Relaxed structures: amorphous La62Hf19Mg13Al6 oxide

A learned potential made each cell by melting and quenching, and DFT then relaxed it at 0 K.

A cell of the glass, with its volume free (Al2Hf8La24Mg5O60), relaxed in r2SCAN+rVV10:
99
Lattice="11.3844 0 0 0 11.3844 0 0 0 11.3844" pbc="T T T"
La 8.333 0.12 0.152
O 4.849 1.882 0.246
O 5.346 7.516 0.283
O 3.065 10.901 0.363
O 7.896 5.64 0.51
Al 6.024 3.114 0.646
O 1.976 5.557 0.748
La 9.753 7.365 0.89
Hf 0.004 1.389 1.049
O 7.546 2.361 1.066
Hf 6.706 8.871 1.146
O 10.617 3.231 1.192
O 4.978 4.426 1.219
Mg 1.668 9.9 1.442
La 4.878 0.238 1.848
O 11.131 9.19 1.791
O 9.643 0.752 1.937
La 3.797 6.878 2.096
O 7.34 10.483 2.167
O 1.021 0.3 2.365
O 2.655 2.875 2.356
Mg 7.284 5.642 2.439
O 7.762 7.632 2.405
O 5.058 9.115 2.519
La 0.715 4.519 2.618
O 10.892 6.507 2.708
O 2.362 8.702 2.913
O 5.637 2.255 3.213
Hf 4.236 3.771 3.287
Mg 0.51 8.068 3.282
La 8.441 2.327 3.448
O 8.575 4.611 3.509
O 2.847 5.365 3.526
O 5.615 5.368 3.513
La 10.509 10.856 3.645
O 3.564 11.359 3.796
O 10.862 2.07 4.301
Hf 3.831 9.406 4.261
La 7.506 9.157 4.397
La 1.837 1.429 4.539
O 4.378 7.463 4.568
O 9.917 8.794 4.719
O 8.508 11.32 4.74
La 9.677 6.196 4.795
O 0.444 4.884 4.898
O 3.609 3.041 5.046
Al 5.543 6.252 5.059
O 0.873 7.769 5.19
O 5.557 10.179 5.176
La 5.339 1.299 5.471
O 7.224 6.61 5.462
La 2.286 6.179 5.739
O 7.575 2.343 5.752
Mg 11.036 3.368 5.795
O 0.728 10.663 5.827
O 3.493 9.273 6.333
O 4.796 5.357 6.373
O 3.158 0.844 6.497
Hf 11.129 8.879 6.488
O 9.655 4.445 6.692
La 7.17 4.32 6.843
O 7.44 9.359 6.848
La 8.458 0.287 7.014
O 0.864 2.5 7.034
O 9.982 7.26 7.082
Hf 5.402 9.664 7.24
Hf 2.275 10.64 7.3
O 6.207 0.124 7.494
O 5.446 2.823 7.488
La 3.219 3.441 7.481
O 1.01 5.629 7.825
O 1.193 8.826 7.936
O 9.964 9.919 7.972
Hf 10.383 5.562 8.228
La 8.239 8.12 8.573
O 3.997 10.555 8.597
O 5.736 8.231 8.688
O 8.167 5.662 8.781
La 11.204 1.872 8.966
O 1.318 11.335 8.962
La 5.683 1.482 9.322
O 8.527 1.49 9.264
O 3.431 2.166 9.328
O 10.728 4.084 9.562
O 3.66 5.232 9.64
O 10.596 7.069 9.883
La 0.007 9.584 9.893
La 1.638 6.444 9.998
La 5.89 5.854 10.102
Mg 2.565 0.681 10.26
O 6.426 3.622 10.344
La 4.103 9.215 10.431
O 10.644 0.249 10.915
La 8.839 3.824 10.928
O 1.264 2.009 10.951
O 1.856 8.53 11.034
O 8.332 8.961 11.14
La 3.047 3.534 11.337
O 5.945 10.436 11.261

A cell of the glass, with its volume free (Al3Hf7La25Mg5O61), relaxed in r2SCAN+rVV10:
101
Lattice="11.6018 0 0 0 11.6018 0 0 0 11.6018" pbc="T T T"
O 4.815 8.491 0.152
O 8.079 4.655 0.399
O 10.435 5.934 0.433
Hf 10.051 3.784 0.526
Hf 6.748 8.95 0.46
O 2.12 9.79 0.629
O 9.103 2.05 0.692
O 8.854 8.692 0.659
O 0.358 2.737 0.773
Hf 8.531 6.666 0.822
La 7.097 0.866 1.068
O 3.776 3.283 1.127
La 2.907 7.47 1.158
O 1.344 5.54 1.263
O 11.165 10.156 1.275
La 5.792 4.542 1.627
La 11.067 0.791 1.84
O 6.866 7.129 1.861
O 6.92 10.201 2.049
Mg 1.073 9.57 2.442
O 10.42 4.056 2.499
Hf 11.372 6.06 2.516
La 2.16 3.71 2.568
O 6.442 2.512 2.71
O 9.495 6.925 2.714
O 0.867 7.705 2.678
La 9.271 9.607 2.793
O 9.057 0.525 3.042
O 3.977 5.595 2.989
O 1.09 1.625 3.239
O 2.949 9.331 3.349
O 4.477 0.257 3.676
La 8.582 2.778 3.657
Mg 7.85 6.869 3.804
La 5.418 9.68 3.829
O 6.718 5.234 3.894
O 0.055 10.45 3.899
O 0.583 5.447 4.267
Al 5.062 5.801 4.388
O 7.771 8.795 4.363
La 2.254 11.507 4.469
La 5.008 2.108 4.777
O 5.037 7.475 4.908
La 2.217 7.695 4.897
O 2.707 3.067 5.013
La 0.259 2.857 5.213
O 9.702 3.689 5.407
O 7.289 2.279 5.742
O 4.913 4.63 5.715
O 8.551 6.485 5.726
O 0.636 0.668 6.049
O 0.183 8.205 6.076
O 5.902 10.275 6.07
La 10.602 10.391 6.116
La 7.308 4.687 6.34
La 10.799 6.092 6.334
O 2.732 9.763 6.306
La 7.053 8.169 6.568
O 3.909 0.804 6.706
La 2.987 4.399 7.115
O 2.547 6.597 7.051
Al 8.284 1.964 7.215
O 0.517 4.148 7.152
O 9.315 0.576 7.425
Hf 4.402 10.259 7.374
O 8.736 9.223 7.665
La 1.806 0.383 7.983
O 8.825 3.502 7.987
Mg 5.084 1.583 8.148
O 0.048 10.4 8.131
O 6.598 5.686 8.313
La 1.415 8.375 8.279
O 5.443 8.767 8.272
O 6.995 1.719 8.405
Mg 10.734 3.421 8.359
O 11.045 6.738 8.61
O 4.581 3.341 8.708
O 0.069 1.764 8.79
La 7.416 10.99 8.812
O 5.049 11.444 8.893
O 2.867 10.077 9.017
Mg 10.554 0.147 9.149
La 5.058 6.933 9.688
La 9.648 8.473 9.725
La 7.09 3.831 9.751
O 2.114 3.874 10.104
O 9.233 10.732 10.099
O 10.895 3.771 10.275
O 2.866 1.396 10.366
La 0.717 5.818 10.448
O 2.733 6.982 10.432
O 0.224 8.664 10.463
Hf 0.946 2.227 10.556
Hf 4 3.172 10.704
O 7.404 7.394 10.732
O 0.399 0.187 10.866
La 3.952 10.799 10.888
O 5.161 4.92 10.952
O 5.828 2.225 11.139
O 6.44 10.66 11.07
Al 0.551 10.085 11.422

A cell of the glass, with its volume free (Al2Hf8La24Mg5O60), relaxed in r2SCAN+rVV10:
99
Lattice="11.4107 0 0 0 11.4107 0 0 0 11.4107" pbc="T T T"
O 9.019 4.366 0.049
O 5.978 4.063 0.208
O 0.329 5.861 0.191
La 4.984 6.358 0.192
O 3.078 5.073 0.39
O 8.612 7.648 0.437
O 1.642 2.061 0.695
O 4.752 0.175 0.795
La 11.265 3.701 0.761
La 3.936 2.855 0.903
O 6.189 8.799 0.887
La 11.01 9.365 0.911
La 3.508 9.587 0.968
O 10.645 0.494 1.407
O 8.083 1.292 1.702
Mg 1.72 6.259 1.696
La 7.627 4.239 2.024
O 6.227 6.185 2.073
Hf 1.234 0.821 2.218
O 3.344 7.447 2.181
Hf 7.577 7.715 2.267
O 1.556 10.29 2.256
La 6.429 10.954 2.317
O 0.405 7.738 2.503
O 8.454 9.549 2.467
O 0.898 4.754 2.688
Hf 9.65 1.249 3.119
O 2.816 1.594 3.108
O 9.513 3.309 3.058
O 4.211 4.071 3.146
O 8.819 6.363 3.057
O 4.343 10.128 3.506
O 0.194 1.822 3.63
La 4.704 6.334 3.956
O 6.451 8.166 3.977
La 1.996 8.874 3.958
O 10.365 10.937 4.079
La 10.875 6.295 4.179
La 1.854 3.624 4.336
O 6.78 3.905 4.339
Mg 3.656 0.368 4.407
O 5.238 1.563 4.367
Al 5.144 3.285 4.411
O 6.894 10.703 4.658
O 8.618 1.438 4.835
La 8.836 9.38 4.824
O 2.34 5.959 4.889
Hf 5.389 9.435 5.251
O 1.882 10.947 5.255
Mg 6.785 1.048 5.356
La 8.838 3.589 5.433
O 11.171 4.3 5.538
O 0.614 8.034 5.647
O 3.779 8.173 5.638
O 4.229 3.811 5.906
O 9.347 7.33 6.016
La 11.086 0.589 6.059
O 5.769 6.182 6.162
O 4.387 10.982 6.298
Hf 2.142 6.981 6.594
O 9.558 10.393 6.834
O 6.539 9.059 6.927
Al 4.783 5.097 7.065
O 6.66 1.423 7.241
O 9.856 2.215 7.176
Hf 2.499 10.788 7.177
O 2.179 1.416 7.382
La 7.612 6.863 7.392
La 4.467 2.076 7.706
La 10.879 8.601 7.785
O 2.274 8.708 7.806
O 3.522 6.068 7.853
O 0.677 6.254 7.854
La 11.016 4.008 7.955
O 0.657 10.744 8.144
La 7.865 11.215 8.199
O 5.627 4.183 8.276
O 8.913 5.075 8.492
La 4.678 8.614 8.499
O 8.754 8.245 9.049
O 3.506 10.739 9.052
La 7.33 3.601 9.726
O 1.047 3.775 9.689
O 6.288 7.318 9.741
Mg 1.802 9.346 9.7
O 6.218 10.191 9.675
La 1.405 1.205 9.844
La 1.957 5.956 9.889
O 4.043 1.956 9.981
O 7.573 1.344 10.114
O 0.175 8.214 10.108
Mg 4.929 0.21 10.267
O 10.505 1.83 10.406
La 9.824 6.402 10.41
O 3.339 8.06 10.494
Hf 7.45 8.826 10.582
O 8.929 10.362 10.859
O 1.482 10.575 11.165
Hf 9.088 0.853 11.34

A cell of the glass, with its volume free (Al3Hf7La25Mg5O61), relaxed in r2SCAN+rVV10:
101
Lattice="11.6654 0 0 0 11.6654 0 0 0 11.6654" pbc="T T T"
O 8.241 9.566 0.023
O 10.897 11.048 0.024
Mg 8.963 11.39 0.198
O 2.55 5.439 0.3
O 3.124 11.288 0.254
La 1.083 0.75 0.382
Hf 3.715 3.474 0.494
O 7.146 6.659 0.489
Mg 5.026 0.224 0.584
O 5.211 2.129 0.636
O 11.502 4.985 0.633
Hf 0.781 6.845 0.75
O 8.206 3.752 0.877
O 10.548 7.555 0.898
O 1.146 8.835 0.949
O 2.094 2.622 1.471
O 4.402 7.623 1.662
La 6.774 8.706 1.749
Mg 3.293 6.095 1.992
O 5.326 10.656 2.042
O 9.089 0.106 2.115
La 3.045 9.612 2.057
La 6.646 5.052 2.225
O 4.236 4.473 2.332
La 10.916 9.619 2.351
O 1.499 6.377 2.648
O 0.993 11.295 2.576
La 0.66 4.028 2.683
La 8.381 2.292 2.788
O 8.49 9.335 3.245
O 6.724 6.995 3.364
O 6.405 3.064 3.602
O 10.565 2.667 3.695
O 8.792 4.873 3.698
Al 8.73 11.012 3.683
Mg 5.764 11.116 3.87
O 10.96 8.083 4.094
O 2.842 8.702 4.233
O 7.451 0.319 4.302
La 4.187 3.057 4.316
La 8.725 7.263 4.584
La 0.469 0.773 4.657
O 1.783 2.829 4.674
O 10.155 11.088 4.692
O 0.042 5.073 4.81
La 4.752 7.201 4.772
O 5.648 9.389 4.849
O 4.615 0.723 4.893
La 1.15 7.244 4.874
Hf 9.951 4.02 5.169
O 2.929 5.24 5.345
La 3.724 10.384 6.033
O 1.51 11.047 6.015
O 8.369 3.079 6.126
O 6.605 6.505 6.131
Hf 1.389 4.171 6.224
La 6.603 1.413 6.251
O 5.527 3.656 6.367
O 9.196 5.527 6.399
O 11.238 3.164 6.584
O 8.859 8.334 6.687
Hf 7.244 4.734 6.766
O 4.16 8.021 6.851
La 9.774 10.473 7.038
O 0.91 5.915 7.375
La 6.514 8.627 7.364
O 5.852 10.958 7.491
O 8.361 0.677 7.694
O 2.185 3.037 7.819
O 11.213 0.418 7.85
Mg 1.114 10.899 7.936
La 10.342 6.707 8.013
O 11.652 9.133 8.233
O 2.9 10.018 8.21
La 10.091 2.26 8.412
La 2.408 7.692 8.408
La 4.465 3.878 8.553
O 6.961 4.613 8.675
O 5.986 1.849 8.811
O 8.142 9.978 8.965
Hf 6.947 0.024 9.12
Al 1.834 1.97 9.224
O 3.46 5.818 9.185
O 1.997 0.27 9.549
O 10.301 4.827 9.472
O 6.359 8.07 9.659
O 9.255 7.607 9.918
O 0.301 2.395 9.975
La 1.027 4.705 10.026
Hf 3.568 10.565 10.032
Al 7.897 8.711 10.197
O 2.939 2.848 10.343
O 0.662 7.037 10.345
O 3.353 8.684 10.5
La 11.057 9.099 10.531
O 5.452 11.094 10.456
O 8.078 0.943 10.619
La 6.942 3.009 10.717
La 4.874 6.824 10.925
O 5.146 4.482 11.06
La 9.344 5.754 11.512

A cell of the glass, with its volume free (Al2Hf7La24Mg6O59), relaxed in r2SCAN+rVV10:
98
Lattice="11.3536 0 0 0 11.3536 0 0 0 11.3536" pbc="T T T"
Hf 1.13 3.226 0.124
O 8.684 1.996 0.174
La 4.37 9.726 0.397
O 1.987 5.032 0.524
Mg 8.591 7.922 0.599
La 0.091 9.815 0.622
O 6.626 8.108 0.651
La 7.454 11.348 0.681
La 7.956 4.249 0.796
O 10.737 4.05 0.927
La 4.087 5.814 0.884
La 4.355 2.145 1.139
La 0.24 6.127 1.819
O 3.731 0.132 2.042
O 1.809 2.45 1.963
O 4.1 7.95 1.959
O 9.72 7.488 2.075
La 10.059 1.888 2.25
O 6.024 10.112 2.194
O 6.233 1.911 2.347
O 4.386 4.155 2.459
O 8.453 0.226 2.624
O 11.138 11.094 2.564
O 6.772 6.167 2.658
Hf 6.061 8.125 2.657
O 8.638 3.845 2.963
O 1.741 9.198 3.036
O 2.307 6.416 3.183
La 1.905 0.376 3.309
Mg 8.542 6.849 3.465
Al 3.078 7.978 3.465
La 2.503 3.971 3.77
O 0.263 4.871 3.834
La 6.292 3.962 3.851
La 5.66 0.196 3.992
O 7.537 8.527 4.001
O 4.642 8.37 4.366
La 9.238 10.393 4.381
Al 0.855 9.055 4.576
O 11.005 7.809 4.75
O 4.484 2.246 4.758
O 9.872 1.423 4.91
Mg 1.131 6.341 5.043
O 1.617 2.132 5.077
La 9.905 4.079 5.074
O 8.676 6.174 5.273
O 2.21 8.159 5.293
O 3.378 11.093 5.285
O 0.361 10.482 5.516
O 7.439 0.277 5.571
O 7.749 3.35 5.684
O 2.517 5.225 5.796
O 5.683 5.399 5.769
Mg 0.134 1.208 6.075
La 6.714 7.805 6.136
Hf 3.71 9.253 6.242
Hf 3.31 1.595 6.301
O 8.902 8.995 6.436
O 5.592 9.86 6.424
Hf 9.955 7.229 6.481
Hf 8.387 1.663 6.598
O 11.135 5.545 6.675
Mg 6.781 4.282 7.05
Hf 4.048 5.566 7.043
O 10.218 2.5 7.221
O 3.702 3.414 7.279
O 4.379 7.555 7.26
Mg 0.646 9.859 7.403
O 1.532 1.432 7.512
La 1.291 3.901 7.637
O 11.22 8.095 7.933
O 2.534 9.685 7.852
O 4.173 0.871 7.992
O 6.915 2.433 7.959
O 8.669 6.766 8.084
O 8.564 0.306 8.244
La 6.2 11.152 8.232
O 5.652 5.135 8.407
O 2.584 5.635 8.56
La 9.276 9.444 8.814
O 11.257 10.861 8.943
O 6.922 9.066 8.96
La 4.978 3.008 9.261
La 2.235 7.776 9.361
La 2.208 0.389 9.479
La 10.118 1.638 9.548
La 10.412 5.984 9.576
O 0.095 3.742 9.663
La 6.426 6.979 9.748
O 2.847 2.558 10.436
O 4.228 7.558 10.487
O 5.356 0.423 10.709
O 8.54 6.206 10.889
O 0.21 7.478 10.899
O 2.188 9.815 10.896
O 0.352 1.249 11.208
O 5.735 4.251 11.23
O 9.201 9.706 11.229

A cell of the glass, with its volume free (Al2Hf8La24Mg5O60), relaxed in r2SCAN+rVV10:
99
Lattice="11.4876 0 0 0 11.4876 0 0 0 11.4876" pbc="T T T"
O 5.536 8.667 0.034
O 1.123 1.699 0.141
Mg 0.071 0.087 0.348
O 6.847 2.818 0.413
O 4.952 0.032 0.536
O 7.982 7.374 0.727
La 9.475 9.243 0.824
La 3.315 9.753 0.803
O 3.244 6.607 0.951
La 0.746 6.642 1.051
La 8.31 4.877 1.172
O 3.353 2.588 1.711
Al 1.845 1.691 1.814
O 7.498 10.251 1.767
O 1.22 8.77 2.006
O 10.612 11.329 2.056
O 1.949 11.415 2.132
La 6.815 1.318 2.23
O 6.221 5.549 2.186
La 3.95 4.769 2.389
O 10.269 6.18 2.44
La 6.034 7.9 2.385
O 9.437 3.236 2.452
O 1.665 5.409 2.828
O 3.996 9.038 2.882
Mg 10.164 1.49 3.064
O 0.72 2.157 3.144
Hf 0.508 10.309 3.149
O 10.341 8.936 3.3
O 6.087 3.132 3.588
La 11.22 4.323 3.676
O 5.26 0.564 3.81
O 7.79 7.266 3.849
O 8.428 0.909 3.908
La 2.399 7.483 3.916
La 8.35 10.128 3.998
O 4.436 6.303 4.194
Hf 9.752 7.124 4.24
La 6.834 5.137 4.541
O 1.724 9.715 4.673
O 6.281 9.408 4.751
La 4.154 10.365 4.799
O 10.981 11.342 4.969
Hf 5.194 2.121 5.097
O 9.28 5.324 5.094
O 0.213 6.915 5.197
La 1.106 1.842 5.595
O 10.403 2.716 5.585
O 1.359 4.275 5.619
O 9.246 8.512 5.739
O 4.673 3.943 5.811
O 3.542 1.234 5.957
La 8.884 1.159 6.241
Mg 4.184 5.901 6.16
La 11.416 9.271 6.297
O 2.805 7.496 6.388
O 6.508 1.593 6.472
Mg 9.833 4.263 6.641
O 6.124 6.124 6.646
La 7.072 8.339 6.714
Hf 1.141 5.873 6.848
O 4.697 9.471 7.328
O 7.93 10.598 7.398
Al 3.149 8.676 7.703
O 1.852 9.92 7.71
La 3.627 3.152 7.836
O 2.894 5.357 7.763
O 8.373 4.286 7.908
O 11.231 4.831 7.87
O 1.349 2.175 7.97
O 0.23 7.454 7.999
La 5.746 0.01 8.052
O 9.419 1.271 8.538
Hf 6.695 5.319 8.457
O 7.973 7.188 8.584
O 10.788 10.043 8.563
O 5.764 3.607 8.999
La 1.807 0.274 9.069
O 3.947 0.99 9.152
Hf 8.987 10.889 9.238
O 5.45 6.735 9.337
La 9.95 6.104 9.383
O 2.662 8.185 9.375
Hf 0.64 8.778 9.49
O 7.09 0.378 9.907
La 8.097 2.742 9.854
La 0.625 3.467 10.018
O 3.038 3.655 10.151
La 3.388 6.038 10.16
O 7.921 9.369 10.278
O 7.55 5.463 10.384
O 0.973 5.669 10.476
Hf 6.959 7.571 10.485
O 9.905 4.074 10.717
O 10.873 7.937 10.795
O 1.271 10.272 10.819
O 9.891 11.166 10.977
La 4.627 2.171 11.137
Mg 6.52 10.466 11.415
